Relaxed structures: amorphous Hf83Al17 oxynitride with 50% N

A learned potential made each cell by melting and quenching, and DFT then relaxed it at 0 K.

A cell of the glass, with its volume free (Al7Hf33N31O30), relaxed in r2SCAN+rVV10:
101
Lattice="10.7993 0 0 0 10.7993 0 0 0 10.7993" pbc="T T T"
N 3.076 2.649 0.131
Hf 1.89 4.351 0.096
O 0.653 0.643 0.22
O 3.183 10.76 0.208
Hf 8.24 4.951 0.278
O 8.809 0.108 0.379
Al 4.544 3.724 0.499
N 0.896 5.922 0.924
O 1.342 8.512 0.862
O 6.405 9.037 1.096
N 0.671 3.072 1.173
O 4.101 7.825 1.195
N 8.668 3.024 1.32
Hf 10.694 9.929 1.403
N 3.534 5.067 1.477
Hf 2.035 1.492 1.627
Al 5.562 1.627 1.724
O 5.659 3.427 1.881
O 9.235 5.611 1.923
N 6.495 6.412 1.942
Hf 2.424 6.844 1.94
O 9.291 8.535 1.937
Hf 7.841 10.13 1.967
O 3.975 1.23 2.487
Hf 10.6 4.315 2.522
O 1.344 10.489 2.642
Hf 5.336 8.247 2.738
N 6.757 0.827 2.824
Hf 8.295 7.044 2.847
N 9.558 0.333 3.017
Hf 5.091 5.05 3.019
Hf 8.484 2.103 3.201
O 1.725 7.719 3.646
O 1.269 5.2 3.65
O 7.288 8.759 3.668
N 1.735 2.001 3.76
O 4.603 9.739 3.908
N 4.436 6.865 3.972
Al 3.265 0.84 4.1
N 9.507 3.61 4.081
Hf 0.322 0.033 4.514
O 3.979 3.946 4.515
Hf 6.105 0.185 4.704
N 9.094 6.538 4.725
N 6.584 4.705 4.81
Hf 2.022 3.617 4.909
Hf 0.487 6.738 4.965
Hf 3.104 8.486 5.028
Al 8.525 4.741 5.172
N 2.364 10.43 5.25
O 7.272 1.891 5.289
N 10.468 8.947 5.332
N 4.589 1.302 5.42
Hf 8.413 8.454 5.731
Hf 5.507 3.237 5.851
Hf 5.49 6.369 5.871
O 10.135 1.186 5.991
O 6.746 9.664 6.023
O 0.806 4.941 6.148
N 1.794 7.492 6.367
N 4.418 7.994 6.553
N 2.168 2.473 6.685
O 9.065 4.044 6.839
N 7.138 7.089 6.856
Hf 3.275 0.555 6.991
N 4.544 4.94 7.118
Hf 8.197 2 7.158
Hf 0.359 8.693 7.429
Hf 0.453 1.542 7.623
N 9.052 8.979 7.666
N 6.607 3.161 7.809
Hf 5.762 9.07 7.826
Hf 10.672 4.722 7.94
Hf 3.084 6.937 7.973
N 1.357 10.622 7.991
N 7.015 0.389 8.121
N 10.333 6.664 8.222
Hf 3.081 3.515 8.256
O 4.13 10.07 8.318
N 4.178 1.834 8.431
Al 5.868 4.715 8.554
Hf 8.296 7.112 8.583
N 9.496 1.429 8.748
Al 6.013 1.726 8.901
O 2.044 5.291 8.918
O 0.981 3.093 8.995
N 1.79 8.03 9.031
O 4.693 7.553 9.132
Hf 8.574 10.347 9.16
O 7.074 8.625 9.456
O 4.569 4.398 9.684
N 6.889 5.76 9.673
O 9.574 4.159 9.8
Hf 1.846 9.852 9.883
O 10.468 9.281 10.016
Al 4.006 1.251 10.207
Hf 0.226 7.252 10.3
O 9.04 6.827 10.547
N 5.712 1.64 10.711
Hf 9.957 2.249 10.73
Hf 5.86 7.382 10.718

A cell of the glass, with its volume free (Al7Hf34N31O32), relaxed in r2SCAN+rVV10:
104
Lattice="10.9555 0 0 0 10.9555 0 0 0 10.9555" pbc="T T T"
Hf 10.495 2.674 0.046
Hf 2.003 0.662 0.18
N 0.463 4.442 0.222
Al 10.123 10.494 0.324
N 8.613 3.523 0.382
O 9.454 6.166 0.364
Hf 8.242 7.793 0.4
N 5.843 2.209 0.541
Al 4.811 9.257 0.505
N 3.922 10.888 0.711
N 6.621 9.295 0.79
N 8.668 0.488 1.049
Hf 4.253 4.027 1.081
O 0.718 10.099 1.081
O 1.142 7.397 1.425
O 4.088 7.886 1.405
N 0.766 1.88 1.622
Al 8.417 5.036 1.595
O 7.304 6.483 1.726
Hf 7.61 2.206 1.766
Al 4.882 1.087 1.85
Hf 0.674 5.505 1.931
O 9.253 8.766 2.069
N 2.445 4.534 2.171
Hf 7.612 10.107 2.534
O 9.864 5.017 2.711
N 4.934 5.166 2.683
Hf 5.515 7.15 2.661
Al 2.026 2.823 2.75
Hf 0.306 8.951 2.768
N 3.793 2.19 2.867
N 7.638 3.893 2.937
N 6.405 0.827 2.966
Al 10.884 1.507 3.253
O 6.631 8.591 3.481
O 9.164 1.94 3.611
O 0.141 10.805 3.795
Hf 3.225 5.589 3.926
O 1.801 8.575 3.872
O 1.146 5.884 4.082
Hf 6.153 4.32 4.214
N 0.764 2.838 4.265
O 3.837 10.383 4.338
Hf 9.49 3.953 4.389
N 4.184 7.344 4.365
O 6.637 6.27 4.521
N 8.285 10.181 4.537
Hf 4.318 1.261 4.724
Hf 8.121 7.885 4.679
N 10.226 8.325 4.728
Hf 7.527 1.159 4.879
O 9.086 6.041 5.05
O 5.829 2.59 5.254
Hf 3.091 8.869 5.27
N 4.338 4.881 5.427
Hf 10.064 10.234 5.466
Hf 0.062 6.587 5.581
O 7.887 3.941 5.696
O 5.92 0.287 5.956
O 10.643 4.496 6.119
Hf 5.356 6.806 6.099
N 3.102 1.951 6.226
Hf 1.151 3.105 6.394
N 8.733 1.082 6.536
O 1.615 7.503 6.541
N 7.408 7.625 6.582
O 2.5 10.034 6.937
Hf 4.346 3.647 7.038
Hf 8.113 5.532 6.953
O 4.4 8.308 7.045
O 0.555 1.297 7.165
Al 2.255 0.75 7.397
N 10.348 9.628 7.534
Hf 6.662 0.863 7.676
N 2.499 4.115 7.705
N 5.838 5.447 7.674
N 9.95 6.761 7.786
Hf 9.794 0.551 8.217
Hf 0.733 8.063 8.198
Hf 8.542 8.377 8.186
O 7.863 10.279 8.257
N 5.638 2.547 8.452
Hf 3.837 9.627 8.558
O 8.442 4.523 8.673
O 0.036 3.48 9.02
N 2.818 0.526 9.116
N 5.55 10.727 9.165
O 8.113 1.526 9.322
N 1.155 6.41 9.509
Hf 5.591 6.368 9.479
N 7.375 7.265 9.534
Hf 10.198 5.394 9.57
O 2.071 8.903 9.551
Hf 2.03 4.305 9.69
Hf 7.158 3.408 9.769
Hf 4.521 1.512 9.887
O 4.444 8.163 9.936
O 10.91 0.768 10.108
N 9.172 9.34 10.214
Hf 7.457 10.619 10.321
O 3.54 5.568 10.578
O 5.955 4.794 10.666
N 2.97 2.722 10.776
Hf 2.48 7.357 10.814

A cell of the glass, with its volume free (Al6Hf33N30O30), relaxed in r2SCAN+rVV10:
99
Lattice="10.8628 0 0 0 10.8628 0 0 0 10.8628" pbc="T T T"
O 4.212 6.006 0.049
N 7.099 8.972 0.087
N 1.967 0.115 0.19
Hf 0.853 1.907 0.236
N 6.942 1.247 0.319
O 9.735 2.357 0.253
N 5.175 3.576 0.356
Al 8.725 3.781 0.513
O 1.298 8.21 0.454
Hf 3.088 4.135 0.678
Hf 6.14 5.628 0.827
O 9.99 5.004 0.905
O 1.883 5.789 0.892
N 3.873 9.331 1.009
O 10.244 9.991 1.114
Hf 8.861 8.554 1.411
Hf 3.28 7.24 1.606
Hf 5.801 9.248 1.619
O 2.107 2.56 1.673
O 7.429 3.948 1.786
Hf 3.267 0.557 1.851
O 7.935 6.484 1.859
Hf 6.14 2.252 1.99
N 5.389 7.264 2.097
Hf 1.004 9.253 2.439
O 3.529 4.981 2.461
O 5.402 0.101 2.642
N 10.321 7.704 2.687
N 4.262 2.229 2.826
Hf 9.916 5.69 2.841
O 7.581 9.036 2.915
N 2.223 7.742 3.225
N 2.144 10.778 3.278
Hf 6.898 7.149 3.573
O 9.381 3.945 3.759
O 0.746 5.112 3.833
O 10.447 10.07 3.815
Hf 3.008 3.591 3.89
N 6.734 2.235 4.177
Hf 7.453 4.102 4.316
N 5.997 5.502 4.314
O 8.709 6.502 4.436
Hf 5.006 0.977 4.458
N 1.382 2.486 4.685
Hf 9.693 8.325 4.677
Al 1.829 0.697 4.926
Hf 1.755 6.603 4.858
Al 9.943 0.267 5.106
Hf 10.696 3.535 5.322
O 6.222 8.225 5.28
O 9.309 1.847 5.426
O 4.254 2.656 5.376
N 3.287 5.174 5.364
O 3.396 0.212 5.649
Hf 4.798 6.651 5.6
N 0.308 7.755 5.877
O 3.14 7.824 5.943
N 8.751 9.828 5.91
N 6.013 0.307 6.212
N 0.579 0.139 6.319
O 8.01 3.985 6.289
Al 6.912 9.539 6.317
Hf 7.369 1.84 6.399
O 0.441 5.195 6.518
Hf 4.188 3.993 6.905
Hf 2.076 9.011 7.244
N 5.502 5.803 7.272
Hf 4.224 1.016 7.416
Al 10.622 6.764 7.417
O 10.795 2.88 7.497
N 2.721 2.586 7.591
N 5.876 2.93 7.664
Hf 9.848 10.252 7.676
Al 1.319 1.238 7.752
O 8.803 6.488 7.843
Hf 7.303 4.972 7.977
O 6.981 9.035 8.041
N 8.229 1.026 8.161
Hf 1.461 4.19 8.228
N 2.605 10.776 8.202
O 3.24 5.133 8.45
N 0.306 8.674 8.354
N 3.457 8.281 8.756
O 0.486 5.961 8.882
Hf 9.512 2.31 8.983
Hf 4.514 6.592 8.992
N 5.164 0.456 9.243
N 0.091 0.793 9.158
Hf 7.939 7.775 9.31
O 9.089 9.727 9.502
N 7.977 3.756 9.626
N 6.599 6.27 9.749
Hf 7.155 10.663 9.721
Hf 6.123 2.537 9.764
Hf 3.615 10.018 9.854
N 1.48 3.531 10.141
Hf 0.353 9.753 10.208
O 9.489 7.485 10.628
Hf 0.331 6.398 10.769

A cell of the glass, with its volume free (Al7Hf33N31O30), relaxed in r2SCAN+rVV10:
101
Lattice="10.7808 0 0 0 10.7808 0 0 0 10.7808" pbc="T T T"
Al 7.382 10.195 0.068
Al 5.106 7.766 0.3
Hf 7.194 2.564 0.351
Hf 3.425 3.39 0.403
N 1.063 9.941 0.473
Hf 10.472 8.272 0.639
N 9.051 9.794 0.716
O 6.118 6.417 0.822
O 6.235 9.03 0.844
Hf 1.795 5.992 1.197
N 8.897 6.928 1.19
O 3.613 8.157 1.227
N 5.33 2.855 1.298
N 7.893 4.169 1.353
N 10.246 1.577 1.458
O 7.087 0.715 1.603
N 0.207 4.643 1.649
N 3.671 5.085 1.578
Hf 1.81 0.71 1.703
N 2.282 2.726 1.894
O 3.704 0.073 2.114
Hf 5.87 4.821 2.135
Hf 7.29 7.776 2.186
O 0.865 7.486 2.255
Hf 8.996 0.052 2.516
Hf 9.228 5.456 2.74
Hf 5.337 1.312 2.932
Hf 0.253 2.968 2.917
Hf 3.972 9.066 3.153
N 7.328 6.043 3.351
O 5.421 7.791 3.412
O 10.454 9.601 3.418
Hf 3.21 3.832 3.453
O 7.875 9.117 3.473
O 1.138 1.056 3.659
N 9.534 3.823 3.987
N 4.978 4.752 4.015
Al 0.586 8.125 3.965
O 6.644 2.508 4.233
N 3.836 2.073 4.286
O 10.416 6.562 4.266
O 2.477 8.291 4.254
N 5.227 10.465 4.291
N 8.419 0.603 4.443
N 1.523 3.856 4.581
Hf 5.98 6.351 4.911
Hf 7.026 9.797 5.186
Hf 8.596 2.535 5.254
Al 5.674 3.588 5.256
Hf 10.112 10.441 5.367
Hf 1.873 1.899 5.469
Hf 0.116 5.125 5.626
Al 4.625 0.898 5.72
N 10.558 1.507 5.975
N 0.617 8.883 5.98
O 4.201 6.532 6.072
O 6.746 7.912 6.219
N 6.603 4.854 6.348
Hf 2.561 7.837 6.385
O 4.937 2.569 6.49
O 3.088 0.627 6.63
N 9.703 3.889 6.688
O 5.993 0.082 6.751
N 8.61 9.951 6.782
O 4.214 8.817 6.983
N 1.526 5.928 7.082
O 9.439 6.481 7.089
O 7.588 2.412 7.159
N 1.666 2.83 7.412
Al 10.626 2.547 7.496
Hf 8.171 4.783 7.7
Hf 8.352 8.062 7.819
Al 0.383 9.275 7.824
Hf 5.321 6.803 7.858
Hf 7.645 0.617 8.018
Hf 2.607 4.468 8.159
Hf 5.611 3.098 8.306
O 1.88 8.425 8.257
O 4.555 5.009 8.403
O 0.573 0.123 8.466
Hf 4.987 9.897 8.473
Hf 2.377 1.168 8.664
Hf 0.232 6.523 8.732
N 7.216 6.585 8.749
O 5.883 1.211 9.025
N 10.003 8.378 9.032
O 7.019 9.583 9.079
O 10.079 2.296 9.162
O 3.742 2.748 9.173
N 4.536 7.951 9.397
N 7.134 3.861 9.479
N 9.752 5.124 9.573
N 3.487 10.559 9.575
O 8.209 0.886 10.004
N 1.847 4.595 10.05
Hf 2.58 8.806 10.216
Hf 10.339 0.499 10.388
O 1.484 1.729 10.458
Hf 7.958 5.627 10.528
N 1.23 7.183 10.453
Hf 0.091 3.661 10.557

A cell of the glass, with its volume free (Al7Hf34N31O32), relaxed in r2SCAN+rVV10:
104
Lattice="11.0109 0 0 0 11.0109 0 0 0 11.0109" pbc="T T T"
O 9.986 1.91 0.244
N 4.447 2.494 0.289
Hf 3.619 4.345 0.341
N 7.447 3.594 0.426
Hf 4.292 9.65 0.738
O 1.655 3.038 0.759
O 8.658 5.993 0.948
O 8.954 9.091 0.864
Hf 9.416 4.045 1.013
Hf 2.882 1.326 1.06
Hf 6.397 1.94 1.231
N 0.539 7.843 1.525
N 6.165 9.044 1.556
Al 9.553 1.215 1.789
O 3.632 8.004 1.814
O 2.516 10.333 1.805
O 4.755 0.511 1.908
O 6.262 6.162 2.035
N 7.883 0.518 2.148
O 3.13 5.077 2.162
O 0.047 0.6 2.348
N 10.677 4.942 2.5
Al 7.947 6.165 2.591
O 9.204 2.722 2.672
Hf 1.611 4.029 2.677
Hf 7.95 9.431 2.662
Al 10.653 6.835 2.777
Hf 1.931 8.667 2.812
O 5.838 2.864 2.931
Hf 5.168 7.607 3.075
N 2.56 2.086 3.302
N 8.929 7.48 3.365
O 7.996 4.803 3.738
Hf 4.545 1.396 3.826
O 0.974 7.025 3.991
Hf 0.93 0.975 4.053
Hf 8.387 1.094 4.301
Hf 9.951 4.015 4.281
Hf 6.01 4.423 4.306
O 6.514 8.746 4.256
O 3.462 8.278 4.37
N 8.944 10.186 4.442
N 5.14 6.171 4.591
N 1.118 9.99 4.592
O 6.335 0.739 4.714
N 1.136 4.185 4.669
N 10.275 2.018 4.852
N 4.644 2.961 5.227
O 3.945 10.939 5.161
Hf 8.384 7.87 5.449
Al 10.451 9.811 5.4
Hf 2.667 3.222 5.728
Hf 0.94 6.078 5.73
O 10.054 5.328 5.897
Hf 2.691 9.444 5.92
Hf 5.752 10.003 5.893
N 10.248 8.127 6.145
O 1.429 1.559 6.189
O 6.791 4.236 6.16
Hf 3.984 6.731 6.18
N 8.185 1.74 6.341
Hf 6.156 2.228 6.564
N 2.814 5.025 6.643
O 7.522 9.298 6.663
N 1.9 7.676 6.79
O 8.017 6.537 6.878
N 4.552 8.714 6.921
Hf 10.305 1.963 7.026
O 10.261 10.737 7.003
N 5.978 0.359 7.512
Al 6.769 5.46 7.466
Hf 8.068 10.99 7.658
Al 2.061 1.091 7.802
O 3.331 2.306 7.757
O 10.838 3.861 7.833
N 5.095 6.131 7.796
Hf 0.287 8.525 7.842
O 2.206 10.317 7.804
Hf 9.576 5.555 8.059
Hf 4.046 4.361 8.341
N 5.762 2.972 8.484
N 9.021 1.611 8.703
N 0.692 1.526 8.876
N 7.811 4.942 8.945
Hf 4.937 8.099 8.899
N 10.493 7.08 9.014
Hf 4.97 1.01 9.374
O 8.68 10.105 9.41
Hf 7.599 2.897 9.462
N 2.517 4.497 9.643
Al 2.238 9.889 9.625
Hf 0.815 3.447 9.687
N 6.757 7.557 9.845
N 0.43 9.615 9.84
Hf 10.262 0.476 9.855
N 5.427 9.953 9.894
O 3.273 8.487 10.028
N 3.141 0.294 10.317
O 10.278 4.49 10.306
O 5.034 5.244 10.339
O 6.747 1.168 10.371
Hf 7.191 9.306 10.656
Hf 6.925 5.747 10.754
Hf 10.471 8.152 10.892

A cell of the glass, with its volume free (Al7Hf33N31O30), relaxed in r2SCAN+rVV10:
101
Lattice="10.8445 0 0 0 10.8445 0 0 0 10.8445" pbc="T T T"
Hf 10.039 1.982 0.241
O 9.3 8.858 0.232
O 4.312 9.113 0.232
O 2.007 0.073 0.39
N 4.537 0.988 0.361
O 3.316 3.464 0.377
Hf 7.136 5.316 0.809
Hf 0.434 9.582 0.786
O 6.642 9.664 0.971
N 8.65 3.29 1.227
Hf 2.295 7.087 1.163
Hf 5.091 2.752 1.276
Al 3.522 10.453 1.254
Al 5.569 8.191 1.402
N 0.446 2.95 1.454
Hf 10.174 4.861 1.6
N 9.96 0.44 1.723
N 1.229 5.51 1.759
Hf 7.843 0.273 1.939
Hf 2.213 3.726 2.085
N 1.453 8.745 2.291
O 6.537 1.821 2.436
O 5.994 4.591 2.424
N 3.986 7.421 2.362
O 8.426 5.569 2.649
O 6.449 7.593 2.879
N 4.089 2.535 2.994
Hf 7.767 3.457 3.133
N 3.816 10.38 3.092
Hf 10.546 1.886 3.247
O 3.26 5.013 3.42
O 6.744 10.372 3.503
Hf 5.028 6.122 3.637
O 10.407 4.19 3.704
Hf 2.906 8.692 3.784
Hf 5.113 0.905 3.947
O 1.635 2.42 3.934
N 8.666 1.848 4.034
Al 8.372 5.958 4.417
O 0.055 0.296 4.518
Hf 6.528 8.73 4.628
Hf 3.548 3.509 4.784
N 7.809 4.32 5.097
O 4.461 7.623 5.054
Hf 0.359 5.313 5.22
O 6.932 6.737 5.181
N 9.791 6.695 5.234
Hf 1.894 0.791 5.336
O 1.795 6.978 5.479
N 3.804 1.569 5.584
O 6.299 1.647 5.619
N 4.886 4.878 5.556
Al 9.695 10.42 5.611
N 8.24 9.232 5.67
N 2.436 9.686 5.682
Hf 8.018 2.454 5.946
O 5.556 9.998 5.904
O 2.168 4.405 5.979
Hf 3.538 6.211 6.515
O 10.781 9.404 6.608
Al 1.419 8.357 6.677
N 8.993 0.81 6.841
Hf 6.638 5.344 6.772
O 1.11 1.804 6.884
Hf 9.381 7.818 6.918
O 10.594 4.335 6.958
Hf 3.951 9.695 7.163
Hf 7.213 10.266 7.296
Hf 4.859 1.924 7.353
O 6.836 3.464 7.6
O 0.345 7.243 7.833
N 2.954 8.036 7.922
Hf 1.579 3.775 7.952
N 8.264 6.344 8.015
Hf 10.445 1.344 8.131
O 2.554 5.495 8.121
N 5.139 6.049 8.089
N 3.696 0.433 8.392
N 6.404 1.02 8.457
N 3.586 3.099 8.483
N 5.669 9.196 8.484
N 8.429 9.186 8.56
Hf 9.647 4.958 8.823
N 9.318 2.875 9.087
Al 1.647 6.801 9.123
O 1.054 2.305 9.446
O 0.662 5.074 9.441
Hf 4.606 7.677 9.359
Hf 7.322 2.532 9.5
Hf 4.277 4.741 9.547
O 10.428 0.174 9.768
Hf 2.916 1.533 9.902
Hf 8.093 7.516 9.857
Al 8.88 10.205 9.995
Hf 5.789 10.593 10.104
N 3.275 6.353 10.335
N 6.061 3.912 10.501
O 1.141 8.015 10.468
N 7.819 0.783 10.672
N 8.985 5.772 10.71
N 6.306 7.034 10.84
